Relaxed point defects in Ti3Sn2O10 (Cmm2)

Each is one defect in a periodic cell, named by the atoms that it adds and removes. Nearby atoms may have rearranged, and its site needn't be the most stable one. Unless it was free, the lattice is the bulk crystal's, which may come from another functional.

Cr in place of one Ti atom (CrO80Sn16Ti23, atomic moments summing to 1.8 μB), loosely relaxed in HSE06:
120
Lattice="6.5914 -6.5968 0 -6.5914 -6.5968 0 0 0 -15.2957" pbc="T T T"
Ti -0.009 -6.597 -15.285
Ti -3.296 -3.299 -15.288
Ti 3.296 -3.299 -15.288
O -0.001 -11.927 -13.874
Ti 0 -9.932 -13.891
O -3.306 -8.615 -13.866
O 3.304 -8.615 -13.866
O -0.001 -7.869 -13.865
Ti -3.315 -6.597 -13.882
Ti 3.287 -6.597 -13.875
O -0.001 -5.326 -13.866
O -3.306 -4.58 -13.866
O 3.304 -4.58 -13.866
Ti 0 -3.261 -13.891
O -0.001 -1.268 -13.873
O -1.316 -9.899 -12.434
O 1.315 -9.899 -12.434
O -4.615 -6.597 -12.43
O -1.994 -6.597 -12.443
Ti -0.013 -6.597 -12.366
O 1.994 -6.597 -12.443
O 4.615 -6.597 -12.428
Ti 6.584 -6.598 -12.424
O -1.316 -3.296 -12.434
O 1.315 -3.296 -12.435
Ti -3.295 -3.299 -12.347
Ti 3.296 -3.298 -12.347
Sn 0 -9.894 -10.867
O -0.001 -7.829 -10.851
Sn -3.299 -6.597 -10.865
Sn 3.299 -6.597 -10.863
O -0.001 -5.366 -10.851
Sn 0 -3.3 -10.868
O 0 -11.959 -10.842
O -3.295 -8.663 -10.848
O 3.294 -8.662 -10.848
O -3.294 -4.532 -10.847
O 3.294 -4.532 -10.847
O 0 -1.235 -10.842
Ti 0 0 -9.354
O -1.337 -9.894 -9.312
O 1.336 -9.894 -9.312
O -4.63 -6.597 -9.312
O -1.962 -6.597 -9.312
Ti 0 -6.597 -9.295
O 1.961 -6.597 -9.312
O 4.63 -6.597 -9.311
Ti -3.296 -3.299 -9.291
O -1.336 -3.301 -9.312
O 1.336 -3.301 -9.312
Ti 3.295 -3.3 -9.291
O 0 -11.959 -7.781
Sn 0 -9.898 -7.754
O -3.297 -8.662 -7.784
O 3.296 -8.662 -7.784
O 0 -7.832 -7.784
Sn -3.299 -6.597 -7.754
Sn 3.298 -6.597 -7.755
O 0 -5.363 -7.785
O -3.297 -4.532 -7.784
O 3.296 -4.532 -7.784
Sn 0 -3.297 -7.753
O 0 -1.235 -7.78
Ti -0.001 -0.002 -6.284
O -1.317 -9.896 -6.187
O 1.317 -9.895 -6.187
O -4.611 -6.597 -6.187
O -1.981 -6.597 -6.19
Ti -0.001 -6.598 -6.237
O 1.981 -6.597 -6.19
O 4.61 -6.597 -6.187
Ti -3.296 -3.299 -6.242
O -1.317 -3.299 -6.187
O 1.317 -3.299 -6.187
Ti 3.295 -3.299 -6.243
O 0 -11.877 -4.798
O -3.293 -8.583 -4.799
O 3.293 -8.583 -4.799
O 0 -7.911 -4.798
O 0 -5.284 -4.798
O -3.293 -4.611 -4.799
O 3.293 -4.611 -4.799
O 0 -1.317 -4.798
Ti -0.001 -9.915 -4.741
Ti -3.289 -6.597 -4.742
Ti 3.288 -6.597 -4.742
Ti -0.001 -3.281 -4.742
O -1.256 -9.902 -3.23
O 1.256 -9.902 -3.23
O -4.557 -6.597 -3.245
O -2.045 -6.597 -3.231
Sn 0 -6.598 -3.187
O 2.045 -6.597 -3.231
O 4.557 -6.597 -3.245
Sn -3.296 -3.299 -3.187
O -1.256 -3.292 -3.23
O 1.256 -3.292 -3.23
Sn 3.295 -3.299 -3.187
Sn 0 -0.001 -3.194
Sn 0 -9.898 -1.6
O -3.304 -8.635 -1.555
O 3.304 -8.635 -1.555
O -0.001 -7.856 -1.552
Sn -3.324 -6.597 -1.605
Sn 3.324 -6.597 -1.605
O -0.001 -5.338 -1.552
O -3.304 -4.56 -1.555
O 3.304 -4.56 -1.555
Sn 0 -3.296 -1.6
O 0 -11.949 -1.536
O 0 -1.245 -1.536
O -1.309 -9.892 -0.002
O 1.309 -9.892 -0.002
O -4.683 -6.597 -0.014
O -2.018 -6.597 -0.002
O 2.019 -6.597 -0.003
O 4.687 -6.597 -0.017
Cr 6.58 -6.597 -0.049
O -1.309 -3.302 -0.002
O 1.308 -3.302 -0.002

Cr in place of one Ti atom (CrO80Sn16Ti23, charge -1, atomic moments summing to 2.7 μB), loosely relaxed in HSE06:
120
Lattice="6.5914 -6.5968 0 -6.5914 -6.5968 0 0 0 -15.2957" pbc="T T T"
Ti -3.291 -9.897 -15.291
Ti -0.01 -6.597 -15.276
O 4.594 -6.598 -15.293
Ti 0.005 -9.965 -13.883
O -3.298 -8.624 -13.857
O 3.297 -8.625 -13.856
O -0.001 -7.869 -13.858
Ti -3.337 -6.601 -13.902
Ti 3.315 -6.6 -13.908
O -0.001 -5.326 -13.858
O -3.298 -4.57 -13.856
O 3.297 -4.57 -13.856
Ti 0.006 -3.227 -13.883
O -0.001 -11.896 -13.811
O -0.001 -1.298 -13.811
Ti -3.291 -9.898 -12.361
O -1.319 -9.889 -12.422
O 1.317 -9.889 -12.423
O -4.604 -6.597 -12.426
O -1.978 -6.597 -12.427
Ti -0.006 -6.597 -12.388
O 1.979 -6.597 -12.428
O 4.604 -6.597 -12.425
Ti 6.58 -6.597 -12.433
Ti -3.292 -3.301 -12.367
O -1.319 -3.306 -12.423
O 1.318 -3.306 -12.423
Sn 0 -9.891 -10.859
Sn -3.286 -6.598 -10.867
Sn 3.284 -6.598 -10.867
Sn 0 -3.303 -10.861
O -0.001 -11.955 -10.829
O -3.298 -8.663 -10.836
O 3.297 -8.663 -10.836
O -0.001 -7.832 -10.832
O -0.001 -5.362 -10.831
O -3.297 -4.532 -10.836
O 3.297 -4.532 -10.837
O 0 -1.239 -10.829
Ti 0 0 -9.361
O -1.338 -9.894 -9.306
O 1.337 -9.894 -9.306
O -4.627 -6.597 -9.314
O -1.961 -6.597 -9.306
Ti 0 -6.598 -9.317
O 1.96 -6.597 -9.306
O 4.627 -6.597 -9.315
Ti -3.296 -3.298 -9.314
O -1.337 -3.301 -9.306
O 1.336 -3.301 -9.306
Ti 3.295 -3.298 -9.307
O 0 -11.958 -7.778
Sn -0.001 -9.897 -7.754
O -3.298 -8.661 -7.781
O 3.297 -8.661 -7.78
O 0 -7.833 -7.779
Sn -3.299 -6.597 -7.756
Sn 3.298 -6.597 -7.758
O -0.001 -5.361 -7.78
O -3.298 -4.533 -7.78
O 3.296 -4.533 -7.781
Sn -0.001 -3.298 -7.751
O -0.001 -1.237 -7.778
Ti 3.293 -9.896 -6.259
Ti -0.001 -6.597 -6.251
Ti 3.293 -3.299 -6.253
Ti -0.002 -0.001 -6.283
O -1.318 -9.895 -6.189
O 1.317 -9.895 -6.189
O -4.612 -6.597 -6.189
O -1.982 -6.597 -6.192
O 1.981 -6.597 -6.192
O 4.61 -6.597 -6.19
O -1.319 -3.3 -6.188
O 1.317 -3.299 -6.188
O -0.001 -11.878 -4.802
O -3.296 -8.582 -4.803
O 3.294 -8.581 -4.803
O 0 -7.911 -4.802
O 0 -5.284 -4.802
O -3.296 -4.613 -4.803
O 3.294 -4.613 -4.803
O -0.001 -1.317 -4.802
Ti -0.003 -9.91 -4.739
Ti -3.296 -6.595 -4.741
Ti 3.292 -6.599 -4.741
Ti -0.003 -3.284 -4.739
O -1.259 -9.891 -3.241
O 1.258 -9.891 -3.241
O -4.545 -6.597 -3.245
O -2.039 -6.597 -3.236
Sn 0 -6.597 -3.191
O 2.039 -6.597 -3.235
O 4.544 -6.597 -3.246
Sn -3.297 -3.299 -3.198
O -1.26 -3.304 -3.241
O 1.257 -3.303 -3.241
Sn 3.294 -3.299 -3.196
Sn -0.001 0 -3.191
O -0.002 -11.926 -1.585
Sn 0 -9.904 -1.603
O -3.294 -8.638 -1.561
O 3.294 -8.639 -1.562
O -0.001 -7.862 -1.561
Sn -3.302 -6.598 -1.603
Sn 3.304 -6.597 -1.602
O -0.001 -5.332 -1.561
O -3.294 -4.556 -1.562
O 3.294 -4.556 -1.561
Sn 0 -3.291 -1.603
O -0.001 -1.268 -1.585
Cr 6.588 -6.597 -0.055
O -1.311 -9.901 0.001
O 1.31 -9.901 0.001
O -4.596 -6.597 0.001
O -1.989 -6.597 -0.005
O 1.988 -6.598 -0.005
Ti -3.291 -3.3 0
O -1.311 -3.294 0
O 1.309 -3.294 0.001

Cr in place of one Ti atom (CrO80Sn16Ti23, charge -2, atomic moments summing to 1.8 μB), loosely relaxed in HSE06:
120
Lattice="6.5914 -6.5968 0 -6.5914 -6.5968 0 0 0 -15.2957" pbc="T T T"
Ti -0.005 -6.597 -15.275
Ti -3.297 -3.299 -15.275
Ti 3.295 -3.299 -15.274
Ti -0.002 -9.965 -13.883
O -3.298 -8.597 -13.863
O 3.296 -8.598 -13.862
O -0.001 -7.865 -13.858
Ti -3.33 -6.597 -13.902
Ti 3.319 -6.597 -13.905
O -0.001 -5.329 -13.858
O -3.298 -4.597 -13.863
O 3.297 -4.597 -13.863
Ti -0.002 -3.23 -13.883
O -0.001 -11.895 -13.812
O -0.001 -1.3 -13.812
O -1.312 -9.887 -12.423
O 1.312 -9.887 -12.422
O -4.611 -6.597 -12.422
O -1.971 -6.597 -12.421
Ti -0.004 -6.597 -12.388
O 1.972 -6.597 -12.423
O 4.611 -6.598 -12.42
Ti 6.585 -6.598 -12.437
Ti -3.297 -3.299 -12.389
O -1.313 -3.307 -12.423
O 1.312 -3.307 -12.423
Ti 3.294 -3.299 -12.389
Sn 0 -9.891 -10.857
Sn -3.287 -6.597 -10.863
Sn 3.285 -6.597 -10.862
Sn 0 -3.303 -10.858
O 0 -11.955 -10.824
O -3.298 -8.655 -10.82
O 3.297 -8.656 -10.82
O 0 -7.833 -10.825
O 0 -5.362 -10.825
O -3.297 -4.539 -10.82
O 3.297 -4.539 -10.82
O 0 -1.24 -10.825
Ti -0.001 0 -9.367
O -1.336 -9.893 -9.304
O 1.336 -9.893 -9.304
O -4.63 -6.597 -9.305
O -1.958 -6.597 -9.297
Ti -0.001 -6.597 -9.319
O 1.957 -6.597 -9.297
O 4.629 -6.597 -9.305
Ti -3.296 -3.299 -9.333
O -1.336 -3.301 -9.304
O 1.335 -3.301 -9.304
Ti 3.295 -3.299 -9.334
O -0.001 -11.957 -7.774
Sn -0.001 -9.896 -7.751
O -3.298 -8.66 -7.774
O 3.297 -8.66 -7.774
O -0.001 -7.835 -7.775
Sn -3.299 -6.597 -7.752
Sn 3.298 -6.597 -7.753
O -0.001 -5.36 -7.775
O -3.298 -4.534 -7.774
O 3.297 -4.534 -7.774
Sn -0.001 -3.298 -7.75
O -0.001 -1.238 -7.774
Ti -0.001 -6.597 -6.254
Ti -3.297 -3.299 -6.266
Ti 3.294 -3.299 -6.266
Ti -0.002 -0.001 -6.29
O -1.317 -9.895 -6.186
O 1.317 -9.895 -6.187
O -4.614 -6.597 -6.186
O -1.981 -6.597 -6.188
O 1.98 -6.597 -6.188
O 4.613 -6.597 -6.186
O -1.318 -3.3 -6.186
O 1.317 -3.3 -6.187
O 0 -11.878 -4.803
O -3.297 -8.582 -4.802
O 3.295 -8.582 -4.802
O 0 -7.91 -4.803
O 0 -5.284 -4.803
O -3.297 -4.613 -4.802
O 3.295 -4.613 -4.802
O 0 -1.316 -4.803
Ti -0.002 -9.911 -4.736
Ti -3.297 -6.597 -4.737
Ti 3.293 -6.597 -4.737
Ti -0.002 -3.284 -4.736
O -4.548 -6.597 -3.251
O 4.547 -6.597 -3.252
O -1.256 -9.891 -3.243
O 1.255 -9.891 -3.243
O -2.038 -6.597 -3.242
Sn 0 -6.597 -3.193
O 2.037 -6.597 -3.241
Sn -3.297 -3.299 -3.193
O -1.256 -3.303 -3.243
O 1.255 -3.303 -3.243
Sn 3.295 -3.299 -3.193
Sn -0.001 -0.001 -3.195
O -0.001 -11.928 -1.588
Sn 0 -9.902 -1.604
O -3.293 -8.634 -1.573
O 3.293 -8.634 -1.573
O -0.001 -7.863 -1.568
Sn -3.301 -6.597 -1.604
Sn 3.303 -6.597 -1.604
O -0.001 -5.331 -1.568
O -3.293 -4.56 -1.573
O 3.293 -4.56 -1.573
Sn 0 -3.293 -1.604
O -0.001 -1.267 -1.588
Cr -0.002 -0.001 -0.057
O -1.304 -9.902 0
O 1.303 -9.902 0
O -4.601 -6.597 -0.005
O -1.98 -6.597 -0.014
O 1.979 -6.597 -0.014
O 4.6 -6.598 -0.004
O -1.304 -3.292 0
O 1.303 -3.292 0
